Relaxed structures from a DFT study of the recoil ejection of CH3 from the surface of amorphous SiO2 with 2.1 OSiMe3 and 2.1 OH per nm²

They can include metastable forms, forms that only their symmetry keeps from distorting, and reference structures, such as a clean host or a free molecule. Many lattices were held, and may come from another functional. Learned potentials proposed many of the starting structures, and made any amorphous part.

A slab (9 C, 36 H, 60 O and 32 Si atoms), relaxed in r2SCAN with the first 34 atoms held:
137
Lattice="12.0482 0 0 -0.1842 12.0409 0 0 0 27.5" pbc="T T F"
H 6.495 8.504 2
H 1.397 2.37 2.221
H 5.891 4.253 2.189
H 11.44 11.547 2.235
O 0.269 11.59 2.618
O 0.771 2.226 2.933
O 8.161 3.645 3.092
H 10.633 4.226 3.212
Si 6.606 3.958 3.436
Si 6.571 8.685 3.449
Si 0.771 0.764 3.654
O 7.192 10.182 3.744
H 2.94 4.14 3.884
Si 9.444 3.98 4.027
O 5.941 2.668 4.147
O 7.549 7.546 4.092
O 5.076 8.57 4.086
O 2.237 0.405 4.21
O 6.488 5.182 4.481
O 9.145 0.083 4.704
O 11.695 0.874 4.784
O 9.067 5.368 4.81
O 3.884 10.753 4.875
O 9.703 2.679 4.951
Si 7.654 6.183 4.968
Si 7.948 10.878 5
Si 3.326 0.06 5.346
Si 10.2 1.178 5.301
Si 4.285 9.267 5.312
O 8.806 9.659 5.647
O 2.967 8.441 5.835
O 6.863 11.426 6.101
O 5.329 9.28 6.562
O 2.308 11.819 6.685
Si 3.005 4.293 5.33
O 2.974 5.887 5.467
O 4.468 1.167 5.663
Si 5.364 2.515 5.668
O 4.383 3.751 5.983
O 1.806 3.582 6.162
O 7.329 6.425 6.535
Si 2.832 7.022 6.576
O 6.534 2.609 6.806
O 10.338 1.096 6.908
Si 9.202 9.463 7.211
O 1.396 6.796 7.3
O 10.677 10.014 7.491
O 11.737 3.251 7.582
O 4.128 7.025 7.569
Si 1.306 3.308 7.683
O 9.01 7.953 7.716
Si 7.097 11.47 7.705
O 9.04 3.155 7.819
Si 4.963 8.39 7.91
Si 10.458 2.343 7.952
Si 7.597 2.425 8.021
Si 7.667 7.07 7.973
Si 2.01 0.283 8.143
O 7.928 0.845 8.085
O 8.172 10.343 8.1
O 1.971 1.916 8.229
O 0.325 11.809 8.38
O 6.407 7.977 8.496
O 1.709 4.577 8.643
O 5.852 11.258 8.715
Si 1.172 6.119 8.768
Si 11.401 10.607 8.808
O 3.968 9.239 8.856
O 7.955 6.023 9.153
O 2.766 11.611 9.263
O 10.735 1.807 9.445
O 11.721 6.121 9.387
O 0.22 9.361 9.361
O 7.075 2.756 9.524
O 1.944 7.193 9.733
O 10.307 11.247 9.851
Si 3.362 10.263 9.955
Si 1.142 8.479 10.366
H 7.972 10.212 10.352
Si 5.955 11.206 10.362
Si 10.294 0.701 10.534
Si 8.304 6.256 10.742
H 4.252 3.41 10.818
O 9.729 7.042 10.825
O 7.14 10.203 10.846
O 6.239 0.666 10.917
O 8.762 1.087 10.923
Si 7.331 1.849 10.869
Si 11.256 6.546 10.914
O 2.268 9.508 10.889
O 4.566 10.651 10.947
H 5.223 4.882 10.966
H 6.997 8.045 11.272
O 0.111 7.829 11.424
C 4.629 4.153 11.528
O 8.572 4.865 11.476
O 7.147 7.112 11.484
H 7.928 4.2 11.769
O 11.191 0.742 11.861
H 3.766 4.692 11.932
O 11.531 5.334 11.911
O 7.06 2.794 12.153
H 10.539 9.671 12.293
H 0.497 2.656 12.798
H 9.082 10.522 12.832
H 1.299 10.943 12.823
Si 5.643 3.378 12.88
H 1.891 3.732 12.905
H 4.45 1.208 12.951
C 10.132 10.321 13.073
Si 11.101 11.896 13.278
C 0.949 3.457 13.39
Si 11.861 4.924 13.481
H 6.657 5.506 13.634
C 0.847 11.552 13.61
H 1.61 0.436 13.692
C 4.768 1.953 13.686
H 9.726 3.726 13.807
H 1.589 6.627 13.816
H 10.142 9.751 14.009
C 6.197 4.641 14.12
H 3.874 2.307 14.211
C 10.252 4.533 14.323
H 9.594 5.409 14.312
C 0.66 6.353 14.326
H 0.023 7.243 14.346
H 9.494 1.128 14.411
H 5.407 1.451 14.42
H 1.186 3.06 14.382
H 0.961 11.005 14.553
C 10.526 0.854 14.651
H 5.338 5.007 14.693
H 6.917 4.222 14.83
H 11.077 1.775 14.855
H 10.402 4.236 15.366
H 0.91 6.096 15.361
H 10.505 0.264 15.574
